Relaxed structures from a DFT study of an N vacancy near the interface of SiO2 on the polar faces of GaN

They can include metastable forms and reference structures, such as a clean host or a free molecule. Learned potentials proposed many of the starting structures, and made any amorphous part.

A periodic cell (Ga79H6N74O73Si33, charge -3), relaxed in r2SCAN:
265
Lattice="11.4786 0 0 -0.4415 11.4701 0 0.483 -0.349 25.1699" pbc="T T T"
N 2.306 8.891 0.411
N 8.468 7.25 0.478
N 4.605 11.156 0.577
N 9.388 4.224 0.663
N 6.259 4.923 0.714
N 3.232 5.772 0.688
N 0.125 6.518 0.691
N 5.419 8.056 0.66
N 1.898 0.508 0.833
N 1.024 3.512 0.823
N 10.72 9.612 0.796
N 7.73 10.399 0.799
N 10.325 1.236 0.875
N 7.208 1.967 0.864
N 4.122 2.768 0.945
Ga 10.266 7.783 1.241
Ga 4.083 9.392 1.214
Ga 3.733 0.928 1.349
Ga 11.13 4.777 1.349
Ga 8.025 5.477 1.256
Ga 1.89 7.1 1.254
Ga 7.208 8.594 1.314
Ga 1.038 10.135 1.319
Ga 6.77 0.157 1.378
Ga 8.985 2.476 1.426
Ga 2.774 4.039 1.437
Ga 5.008 6.244 1.361
Ga 0.572 1.752 1.495
Ga 5.894 3.229 1.515
Ga 9.46 10.935 1.474
N 8.073 5.54 3.224
N 1.918 7.091 3.211
N 10.267 7.825 3.207
N 7.203 8.584 3.246
N 4.109 9.363 3.194
N 6.767 0.167 3.319
N 3.7 0.937 3.309
N 11.158 4.764 3.286
N 5.001 6.299 3.286
N 1.043 10.118 3.257
N 0.596 1.728 3.398
N 8.963 2.485 3.36
N 5.888 3.235 3.414
N 2.781 4.024 3.356
N 9.426 10.899 3.379
Ga 0.139 6.566 3.884
Ga 8.522 7.308 3.926
Ga 5.432 8.091 3.927
Ga 2.368 8.854 3.927
Ga 10.754 9.597 3.93
Ga 1.931 0.43 3.961
Ga 10.298 1.22 4.024
Ga 7.208 1.944 4.019
Ga 4.107 2.727 4.006
Ga 1.01 3.525 4.005
Ga 9.389 4.287 3.965
Ga 6.331 5.043 3.984
Ga 3.232 5.822 3.955
Ga 7.649 10.36 3.971
Ga 4.564 11.122 3.966
N 0.159 6.562 5.818
N 1.924 0.443 5.89
N 10.301 1.222 5.946
N 7.2 1.955 5.939
N 4.111 2.739 5.935
N 1.013 3.515 5.922
N 9.392 4.293 5.891
N 6.322 5.046 5.907
N 3.248 5.818 5.883
N 8.532 7.325 5.855
N 5.453 8.087 5.872
N 2.38 8.86 5.865
N 10.77 9.632 5.85
N 7.655 10.366 5.898
N 4.575 11.128 5.909
Ga 2.78 4.044 6.55
Ga 11.158 4.803 6.546
Ga 1.909 7.079 6.533
Ga 10.311 7.844 6.498
Ga 1.051 10.128 6.544
Ga 9.424 10.877 6.55
Ga 6.788 0.163 6.602
Ga 3.685 0.936 6.56
Ga 0.607 1.717 6.573
Ga 8.96 2.509 6.569
Ga 5.895 3.264 6.585
Ga 8.076 5.57 6.608
Ga 5.01 6.316 6.596
Ga 7.222 8.584 6.596
Ga 4.145 9.343 6.588
N 10.359 7.887 8.373
N 6.802 0.166 8.538
N 3.688 0.945 8.492
N 0.622 1.716 8.515
N 8.944 2.508 8.482
N 5.885 3.261 8.515
N 2.759 4.057 8.465
N 11.145 4.799 8.469
N 8.047 5.562 8.519
N 5.011 6.302 8.538
N 1.925 7.079 8.454
N 7.229 8.588 8.512
N 4.164 9.341 8.535
N 1.091 10.156 8.474
N 9.436 10.889 8.469
Ga 10.271 1.226 9.068
Ga 4.084 2.775 9.069
Ga 0.997 3.548 9.129
Ga 0.127 6.612 9.099
Ga 2.364 8.838 9.143
Ga 10.794 9.628 9.119
Ga 4.584 11.153 9.142
Ga 1.948 0.435 9.2
Ga 7.2 1.97 9.185
Ga 9.36 4.306 9.175
Ga 3.232 5.824 9.192
Ga 7.71 10.322 9.246
Ga 6.318 5.036 9.284
Ga 5.531 8.048 9.263
Ga 8.622 7.354 9.374
N 3.989 2.782 10.941
N 10.25 1.291 10.964
N 0.076 6.647 10.995
N 10.887 9.731 11.03
N 7.152 1.94 11.132
N 0.928 3.539 11.081
N 9.291 4.322 11.084
N 3.166 5.821 11.102
N 2.379 8.847 11.079
N 4.562 11.161 11.111
N 5.494 8.033 11.24
N 7.783 10.322 11.174
N 1.968 0.477 11.266
N 6.158 4.93 11.281
Ga 0.519 1.719 11.493
Ga 4.17 9.329 11.473
Ga 11.065 4.891 11.637
Ga 10.064 7.943 11.556
Ga 6.856 0.09 11.741
Ga 3.783 1.067 11.732
Ga 5.728 3.113 11.716
Ga 9.545 10.941 11.683
Ga 8.919 2.532 11.769
Ga 2.709 4.05 11.761
Ga 1.804 7.064 11.807
Ga 7.892 5.654 11.949
Ga 4.89 6.297 11.94
Ga 1.089 10.095 11.856
Ga 7.611 8.175 12.245
O 4.839 2.027 13.21
O 10.777 0.034 13.297
H 2.673 3.927 13.282
H 1.721 6.985 13.326
O 11.096 5.126 13.433
O 6.583 -0.116 13.504
O 8.974 1.96 13.505
O 8.394 4.92 13.575
O 1.438 9.736 13.613
O 4.71 6.286 13.799
O 7.197 8.926 13.879
Si 9.765 0.808 14.313
Si 9.777 5.21 14.328
Si 6.948 10.377 14.494
Si 4.901 2.409 14.797
O 6.061 3.558 14.897
Si 2.332 9.466 14.896
O 3.445 10.658 14.945
O 3.162 8.076 14.961
O 8.328 11.148 14.951
Si 3.87 6.628 15.123
O 9.681 6.644 15.164
O 3.448 2.937 15.275
O 2.703 5.49 15.389
O 10.618 1.516 15.518
O 9.926 4.118 15.508
O 5.29 1.208 15.8
O 5.966 10.266 15.811
O 0.92 3.415 15.862
Si 2.428 3.994 15.944
O 7.396 5.718 16.024
Si 4.598 11.089 15.995
Si 10.857 2.992 16.136
Si 6.803 4.196 16.186
Si 8.601 6.797 16.339
O 1.473 9.527 16.265
O 4.755 6.703 16.543
O 8.249 8.379 16.604
O 7.84 3.128 16.822
O 10.465 9.864 16.879
O 5.635 4.365 17.315
O 2.715 4.023 17.524
Si 8.981 9.55 17.455
Si 0.469 9.582 17.486
O 4.028 10.798 17.491
O 10.335 2.963 17.706
O 8.043 10.85 17.72
Si 5.284 5.86 17.838
O 9.158 6.338 17.81
Si 8.764 3.028 18.155
O 0.514 8.178 18.327
O 0.91 10.794 18.501
O 6.628 6.36 18.661
Si 2.764 4.817 18.9
O 4.099 5.742 18.946
Si 4.752 -0.217 19.006
Si 7.906 0.162 19.027
O 8.402 1.691 18.982
Si 8.165 5.886 19.01
O 9.328 9.076 18.983
O 6.318 0.103 19.139
O 8.366 4.276 19.134
O 1.468 5.771 19.096
O 3.952 1.168 19.291
Si 0.989 7.241 19.56
Si 1.123 -0.191 20.035
O 2.804 3.632 19.988
O 3.884 10.039 20.012
O 1.622 1.322 20.341
Si 3.075 2.08 20.307
O 2.266 7.939 20.265
Si 9.389 10.011 20.31
O 8.622 6.568 20.407
O 8.042 10.893 20.363
O 10.591 11.097 20.363
O 11.25 7.016 20.627
Si 2.773 9.316 20.943
O 1.504 10.318 21.04
Si 9.789 7.293 21.258
O 9.564 8.888 21.442
O 3.937 2.2 21.667
O 5.349 0.052 22.314
O 3.217 8.937 22.463
Si 4.838 1.491 22.788
O 9.655 6.73 22.797
O 5.742 8.985 23.372
O 6.059 2.26 23.532
O 4.924 4.487 23.479
O 11.076 4.613 23.504
O 2.339 5.09 23.524
O 1.098 7.687 23.502
O 9.806 2.257 23.569
O 8.366 4.413 23.587
O 6.99 6.598 23.63
O 7.8 -0.222 23.75
O 1.141 1.226 23.701
O 4.299 6.931 23.769
Si 2.273 8.733 23.786
O 8.354 8.673 23.771
Ga 5.611 10.724 23.767
O 9.926 10.694 23.778
O 3.715 1.057 23.94
Ga 0.766 5.926 23.914
Si 8.543 7.089 23.916
O 1.644 10.242 23.854
Si 9.801 3.793 24.016
Ga 6.61 4.026 23.952
Ga 10.875 0.929 24.086
Si 3.789 5.41 24.07
Si 5.749 7.59 24.067
Si 8.462 10.206 24.205
Si 2.322 0.315 24.253
H 7.662 1.585 25.009
H 1.521 3.107 24.97
H 11.154 9.382 24.95
H 4.676 2.445 25.101

A periodic cell (Ga79H6N74O73Si33, net moment 1 μB), relaxed in r2SCAN:
265
Lattice="11.4786 0 0 -0.4415 11.4701 0 0.483 -0.349 25.1699" pbc="T T T"
N 2.309 8.857 0.44
N 8.466 7.207 0.51
N 4.6 11.126 0.611
N 9.389 4.191 0.71
N 3.229 5.741 0.727
N 0.125 6.488 0.729
N 5.416 8.02 0.695
N 6.255 4.888 0.753
N 10.716 9.571 0.833
N 7.727 10.363 0.85
N 1.895 0.471 0.851
N 10.32 1.196 0.915
N 7.205 1.935 0.905
N 1.017 3.477 0.86
N 4.119 2.732 0.973
Ga 4.079 9.358 1.226
Ga 8.021 5.44 1.278
Ga 1.888 7.072 1.277
Ga 10.26 7.743 1.264
Ga 7.206 8.555 1.332
Ga 1.037 10.098 1.325
Ga 6.765 0.123 1.396
Ga 3.725 0.893 1.36
Ga 2.771 4.003 1.45
Ga 11.13 4.747 1.376
Ga 5.005 6.21 1.382
Ga 0.571 1.711 1.51
Ga 8.985 2.44 1.45
Ga 5.888 3.194 1.538
Ga 9.461 10.896 1.504
N 4.104 9.323 3.224
N 3.689 0.898 3.338
N 11.156 4.729 3.333
N 8.07 5.501 3.268
N 4.999 6.26 3.322
N 1.909 7.051 3.259
N 10.261 7.78 3.255
N 7.203 8.54 3.286
N 1.032 10.076 3.285
N 6.764 0.128 3.354
N 0.593 1.684 3.43
N 8.962 2.445 3.402
N 2.778 3.983 3.382
N 9.429 10.851 3.428
N 5.88 3.198 3.45
Ga 0.132 6.528 3.918
Ga 5.426 8.053 3.932
Ga 2.36 8.822 3.936
Ga 1.924 0.382 3.975
Ga 10.299 1.177 4.038
Ga 7.202 1.907 4.027
Ga 4.096 2.684 4.017
Ga 1.011 3.48 4.011
Ga 9.385 4.246 3.979
Ga 6.328 5.003 3.996
Ga 3.23 5.776 3.961
Ga 8.518 7.266 3.95
Ga 10.755 9.546 3.956
Ga 7.646 10.32 3.981
Ga 4.555 11.085 3.967
N 1.912 0.381 5.926
N 1.012 3.465 5.943
N 9.385 4.247 5.933
N 6.326 5.005 5.945
N 3.253 5.764 5.907
N 0.145 6.521 5.894
N 8.522 7.276 5.92
N 5.446 8.046 5.903
N 2.368 8.829 5.892
N 10.765 9.557 5.911
N 7.651 10.322 5.936
N 4.562 11.09 5.924
N 10.3 1.167 5.985
N 7.19 1.919 5.965
N 4.097 2.695 5.967
Ga 1.932 7.042 6.515
Ga 10.29 7.792 6.545
Ga 6.767 0.127 6.58
Ga 3.671 0.889 6.569
Ga 0.614 1.671 6.576
Ga 8.954 2.455 6.561
Ga 5.876 3.223 6.579
Ga 2.77 3.996 6.567
Ga 11.162 4.73 6.551
Ga 8.07 5.508 6.613
Ga 5.008 6.272 6.6
Ga 7.2 8.548 6.584
Ga 4.131 9.309 6.579
Ga 1.039 10.078 6.586
Ga 9.431 10.819 6.553
N 1.963 7.044 8.438
N 6.782 0.129 8.53
N 3.669 0.893 8.514
N 0.629 1.665 8.533
N 8.94 2.459 8.494
N 5.871 3.243 8.532
N 2.741 4.007 8.506
N 11.152 4.709 8.501
N 10.286 7.793 8.514
N 4.155 9.302 8.528
N 9.458 10.808 8.504
N 8.06 5.512 8.598
N 5.029 6.264 8.565
N 7.221 8.552 8.559
N 1.045 10.082 8.558
Ga 10.292 1.17 9.021
Ga 0.2 6.516 8.997
Ga 7.173 1.937 9.138
Ga 4.073 2.719 9.071
Ga 1.934 0.387 9.23
Ga 1.003 3.455 9.19
Ga 9.385 4.222 9.183
Ga 3.248 5.77 9.185
Ga 8.534 7.284 9.166
Ga 2.388 8.796 9.18
Ga 10.778 9.547 9.211
Ga 7.694 10.343 9.168
Ga 4.558 11.094 9.163
Ga 6.305 4.99 9.307
Ga 5.462 8.038 9.253
N 10.261 1.172 10.901
N 0.258 6.508 10.859
N 4.004 2.754 10.953
N 7.142 1.95 11.083
N 9.365 4.212 11.14
N 3.273 5.758 11.107
N 2.41 8.789 11.093
N 7.766 10.362 11.118
N 4.555 11.134 11.097
N 0.928 3.427 11.219
O 8.577 7.315 11.195
N 5.538 8.022 11.216
N 1.942 0.395 11.289
N 10.805 9.482 11.253
N 6.29 4.943 11.367
Ga 11.14 4.841 11.595
Ga 6.785 0.149 11.681
Ga 3.775 1.015 11.726
Ga 0.464 1.57 11.698
Ga 8.94 2.381 11.655
Ga 5.725 3.09 11.743
Ga 10.453 7.62 11.691
Ga 9.555 10.899 11.7
Ga 2.752 4 11.798
Ga 1.951 7.014 11.781
Ga 7.215 8.672 11.898
Ga 4.144 9.341 11.894
Ga 1.149 10.01 11.912
Ga 4.949 6.288 11.976
Ga 8.042 5.303 12.144
O 10.643 6.127 13.039
O 10.927 0.31 13.209
O 4.837 2.005 13.212
H 2.758 3.964 13.322
H 1.699 6.882 13.282
O 6.701 -0.102 13.44
O 8.906 1.991 13.428
O 7.44 8.965 13.682
O 1.383 9.741 13.686
O 4.833 6.398 13.81
Si 9.48 5.64 14.088
Si 9.797 0.936 14.258
Si 7.071 10.386 14.409
Si 4.881 2.401 14.804
O 5.996 3.617 14.836
O 8.484 11.145 14.813
O 9.958 4.298 14.85
O 3.137 8.087 14.943
Si 2.343 9.495 14.942
O 3.473 10.673 14.99
Si 3.938 6.701 15.12
O 9.441 6.896 15.111
O 3.429 2.905 15.324
O 2.841 5.503 15.326
O 10.564 1.753 15.427
O 0.88 3.667 15.564
O 6.056 10.241 15.68
O 5.374 1.205 15.762
Si 10.806 3.302 15.838
Si 2.427 4.052 15.893
O 7.325 5.78 15.876
Si 4.694 11.076 15.978
Si 6.706 4.275 16.138
O 1.489 9.552 16.305
Si 8.416 6.934 16.354
O 4.797 6.816 16.535
O 8.104 8.502 16.65
O 7.828 3.259 16.682
O 10.446 9.829 16.847
O 5.566 4.439 17.273
O 10.286 3.446 17.382
O 2.505 4.093 17.488
Si 0.446 9.574 17.504
Si 8.963 9.623 17.477
O 4.235 10.776 17.498
O 9.055 6.41 17.746
O 8.055 10.949 17.666
Si 5.227 5.933 17.838
Si 8.784 3.203 18.001
O 0.485 8.152 18.305
O 0.857 10.784 18.522
O 6.579 6.415 18.642
O 8.6 1.807 18.774
Si 2.689 4.838 18.894
O 4.008 5.794 18.878
Si 4.867 -0.186 19.022
Si 7.99 0.32 18.971
Si 8.118 5.957 19.003
O 9.318 9.173 19.001
O 6.4 0.314 19.143
O 8.315 4.347 19.057
O 1.416 5.785 19.21
O 3.953 1.134 19.265
Si 0.975 7.294 19.594
O 2.876 3.629 19.929
O 4.032 10.039 20.012
Si 1.167 -0.163 20.059
O 2.272 8.031 20.216
O 1.618 1.377 20.291
Si 3.1 2.075 20.282
Si 9.393 10.09 20.348
O 8.127 11.087 20.319
O 8.614 6.617 20.378
O 10.67 11.066 20.487
O 11.226 7.153 20.663
Si 2.867 9.359 20.931
O 1.668 10.438 21.038
Si 9.747 7.357 21.276
O 9.423 8.936 21.465
O 3.953 2.178 21.65
O 5.342 0.031 22.338
O 3.243 8.91 22.453
Si 4.83 1.476 22.797
O 9.624 6.734 22.789
O 5.73 8.961 23.415
O 4.925 4.468 23.513
O 11.061 4.605 23.546
O 1.123 7.65 23.517
O 6.053 2.237 23.556
O 9.792 2.231 23.622
O 8.368 4.412 23.642
O 2.333 5.04 23.57
O 1.125 1.186 23.732
O 6.97 6.561 23.658
O 7.797 -0.251 23.802
O 4.278 6.91 23.809
O 8.33 8.631 23.839
Si 2.3 8.699 23.778
O 9.92 10.649 23.827
Ga 5.607 10.704 23.786
Ga 0.772 5.9 23.939
Si 8.527 7.043 23.939
O 1.667 10.204 23.867
O 3.7 1.053 23.95
Ga 6.609 3.999 23.974
Ga 10.861 0.891 24.111
Si 9.799 3.77 24.055
Si 3.783 5.381 24.101
Si 5.737 7.56 24.096
Si 8.454 10.167 24.248
Si 2.321 0.283 24.261
H 7.662 1.554 25.049
H 1.511 3.076 25.006
H 11.142 9.341 24.986
H 4.679 2.406 25.128

A periodic cell (Ga79H6N74O73Si33, charge +2, net moment 1 μB), relaxed in r2SCAN:
265
Lattice="11.4786 0 0 -0.4415 11.4701 0 0.483 -0.349 25.1699" pbc="T T T"
N 2.273 8.84 0.444
N 8.437 7.198 0.488
N 4.56 11.103 0.597
N 9.352 4.181 0.699
N 3.193 5.728 0.718
N 0.093 6.477 0.715
N 5.383 8.002 0.684
N 1.857 0.459 0.839
N 0.977 3.466 0.848
N 6.223 4.88 0.754
N 10.679 9.558 0.818
N 7.692 10.338 0.825
N 10.281 1.184 0.904
N 7.165 1.918 0.896
N 4.072 2.72 0.971
Ga 10.224 7.73 1.241
Ga 4.042 9.338 1.215
Ga 3.686 0.877 1.338
Ga 7.987 5.433 1.26
Ga 1.851 7.054 1.267
Ga 7.17 8.536 1.311
Ga 0.996 10.088 1.312
Ga 6.728 0.103 1.367
Ga 8.943 2.429 1.428
Ga 2.727 3.994 1.44
Ga 11.091 4.736 1.358
Ga 4.964 6.196 1.371
Ga 0.533 1.7 1.491
Ga 5.846 3.178 1.518
Ga 9.421 10.881 1.479
N 10.211 7.765 3.239
N 4.046 9.304 3.219
N 6.708 0.107 3.332
N 3.638 0.879 3.324
N 11.105 4.716 3.322
N 8.018 5.488 3.26
N 4.938 6.245 3.318
N 1.854 7.034 3.254
N 7.147 8.523 3.272
N 0.981 10.058 3.279
N 0.544 1.67 3.417
N 8.909 2.43 3.386
N 5.824 3.182 3.436
N 2.721 3.971 3.378
N 9.376 10.833 3.407
Ga 1.872 0.365 3.948
Ga 0.077 6.513 3.897
Ga 8.467 7.253 3.924
Ga 5.368 8.038 3.909
Ga 2.303 8.799 3.928
Ga 10.7 9.528 3.932
Ga 7.591 10.305 3.946
Ga 4.5 11.066 3.944
Ga 10.246 1.158 3.999
Ga 7.144 1.886 3.988
Ga 4.039 2.667 3.987
Ga 0.954 3.466 3.994
Ga 9.335 4.231 3.954
Ga 6.269 4.987 3.966
Ga 3.167 5.764 3.952
N 1.85 0.362 5.907
N 7.118 1.894 5.932
N 4.027 2.675 5.947
N 0.942 3.451 5.939
N 9.326 4.229 5.923
N 6.246 4.987 5.927
N 3.165 5.755 5.913
N 0.072 6.505 5.885
N 8.459 7.266 5.906
N 5.368 8.031 5.894
N 2.294 8.794 5.904
N 10.699 9.537 5.897
N 7.581 10.309 5.91
N 4.491 11.065 5.919
N 10.236 1.144 5.953
Ga 6.698 0.108 6.545
Ga 3.603 0.873 6.539
Ga 0.544 1.646 6.532
Ga 8.885 2.424 6.499
Ga 5.806 3.194 6.532
Ga 2.705 3.976 6.539
Ga 11.101 4.726 6.536
Ga 1.833 7.015 6.535
Ga 10.23 7.774 6.528
Ga 7.127 8.538 6.532
Ga 9.36 10.802 6.512
Ga 7.997 5.492 6.553
Ga 4.923 6.256 6.561
Ga 4.051 9.29 6.562
Ga 0.971 10.063 6.553
N 8.855 2.417 8.437
N 6.699 0.109 8.516
N 3.595 0.878 8.503
N 0.551 1.629 8.497
N 5.793 3.202 8.494
N 2.675 3.985 8.49
N 11.088 4.705 8.519
N 7.972 5.493 8.548
N 4.914 6.249 8.547
N 1.816 7.007 8.498
N 10.211 7.783 8.514
N 7.125 8.545 8.516
N 0.973 10.068 8.533
N 9.369 10.792 8.469
N 4.053 9.282 8.557
Ga 10.212 1.148 8.977
Ga 4.001 2.7 9.049
Ga 7.103 1.912 9.106
Ga 0.945 3.407 9.123
Ga 9.297 4.174 9.051
Ga 0.055 6.511 9.116
Ga 8.446 7.283 9.079
Ga 7.614 10.325 9.134
Ga 4.485 11.098 9.117
Ga 1.86 0.367 9.202
Ga 6.199 4.956 9.194
Ga 3.135 5.744 9.184
Ga 5.394 8.009 9.183
Ga 2.26 8.765 9.153
Ga 10.7 9.554 9.172
N 10.169 1.182 10.86
N 3.941 2.74 10.943
N 9.266 4.156 11.014
N 7.065 1.915 11.074
N 3.126 5.74 11.124
N 0.001 6.483 11.079
O 8.36 7.278 11.061
N 2.282 8.735 11.122
N 7.685 10.337 11.095
N 4.474 11.103 11.118
N 0.867 3.364 11.161
N 6.181 4.93 11.246
N 5.426 8.027 11.221
N 10.763 9.564 11.168
N 1.892 0.386 11.26
Ga 11.029 4.689 11.4
Ga 4.038 9.298 11.479
Ga 8.854 2.361 11.641
Ga 9.484 10.913 11.625
Ga 6.726 0.121 11.695
Ga 3.69 1.016 11.732
Ga 0.387 1.525 11.679
Ga 5.665 3.075 11.7
Ga 7.974 5.416 11.655
Ga 2.661 3.955 11.794
Ga 4.85 6.237 11.896
Ga 1.792 6.955 11.862
Ga 10.274 7.795 11.926
Ga 7.152 8.654 11.894
Ga 1.059 10.042 11.926
O 10.974 0.368 13.14
O 4.8 1.933 13.191
O 8.742 5.718 13.244
H 2.628 3.855 13.318
O 8.967 2.064 13.435
H 1.541 6.853 13.371
O 6.699 -0.145 13.457
O 4.88 6.281 13.713
O 7.432 8.938 13.678
O 1.55 9.853 13.675
Si 9.861 0.973 14.22
Si 7.14 10.377 14.403
Si 9.115 5.44 14.739
O 3.219 8.039 14.74
O 8.569 11.147 14.721
Si 4.93 2.302 14.787
O 6.13 3.424 14.811
O 10.179 4.272 14.947
Si 2.491 9.479 14.917
Si 4.005 6.651 15.014
O 3.696 10.559 15.005
O 3.536 2.897 15.344
O 2.896 5.484 15.293
O 9.791 6.871 15.269
O 10.637 1.703 15.438
O 1.012 3.554 15.706
O 7.809 5.28 15.692
O 5.433 1.15 15.782
O 6.249 10.25 15.764
Si 10.937 3.213 15.937
Si 2.544 4.037 15.931
Si 6.877 3.996 16.123
Si 4.846 11.029 16.05
O 1.714 9.506 16.33
O 4.956 6.831 16.35
Si 9.224 7.503 16.578
O 8.662 8.958 16.594
O 7.858 2.935 16.84
O 10.824 10.289 16.973
O 5.785 4.506 17.185
O 10.35 3.365 17.456
O 2.692 4.169 17.509
Si 0.761 9.713 17.589
Si 9.339 10.119 17.574
O 4.395 10.779 17.576
Si 5.414 6.013 17.679
O 8.787 -0.121 17.785
O 9.336 6.676 17.886
Si 8.856 3.198 18.11
O 0.555 8.245 18.293
O 6.767 6.607 18.4
O 1.281 10.816 18.652
O 4.231 5.92 18.762
O 8.405 4.537 18.909
Si 2.913 4.964 18.883
Si 8.211 6.127 18.976
O 9.548 9.421 19.011
Si 5.02 -0.155 19.101
O 6.573 0.288 19.241
Si 8.151 0.479 19.195
O 8.667 2.011 19.174
O 1.649 5.927 19.2
O 4.161 1.21 19.311
Si 1.059 7.38 19.605
O 3.165 3.776 19.927
Si 1.417 -0.006 20.127
O 4.154 10.069 20.071
O 1.787 1.563 20.22
Si 3.294 2.206 20.278
O 2.233 8.245 20.277
O 8.614 6.771 20.38
Si 9.627 10.215 20.442
O 11.347 -0.275 20.491
O 8.329 11.171 20.475
O 11.261 7.095 20.585
Si 2.966 9.489 21.027
O 1.904 10.703 21.198
Si 9.831 7.394 21.284
O 9.668 8.996 21.474
O 4.045 2.262 21.694
O 5.353 0.044 22.336
O 3.282 8.948 22.526
Si 4.847 1.478 22.837
O 9.642 6.735 22.765
O 5.75 8.941 23.4
O 4.914 4.456 23.509
O 11.043 4.591 23.537
O 1.132 7.622 23.479
O 6.055 2.221 23.63
O 9.755 2.228 23.609
O 8.352 4.428 23.63
O 2.317 5.011 23.554
O 6.96 6.553 23.639
O 1.097 1.175 23.715
O 7.767 -0.261 23.796
O 4.258 6.894 23.796
O 8.345 8.623 23.778
Si 2.279 8.687 23.799
Ga 5.582 10.676 23.781
O 9.891 10.656 23.803
O 3.676 1.018 23.934
Ga 0.762 5.878 23.927
Si 8.518 7.033 23.909
O 1.602 10.174 23.885
Si 9.775 3.766 24.043
Ga 6.596 4.001 23.978
Ga 10.831 0.894 24.1
Si 3.763 5.363 24.088
Si 5.718 7.541 24.08
Si 2.286 0.262 24.243
Si 8.429 10.154 24.223
H 7.611 1.544 25.039
H 1.475 3.066 24.993
H 11.111 9.333 24.971
H 4.634 2.406 25.126
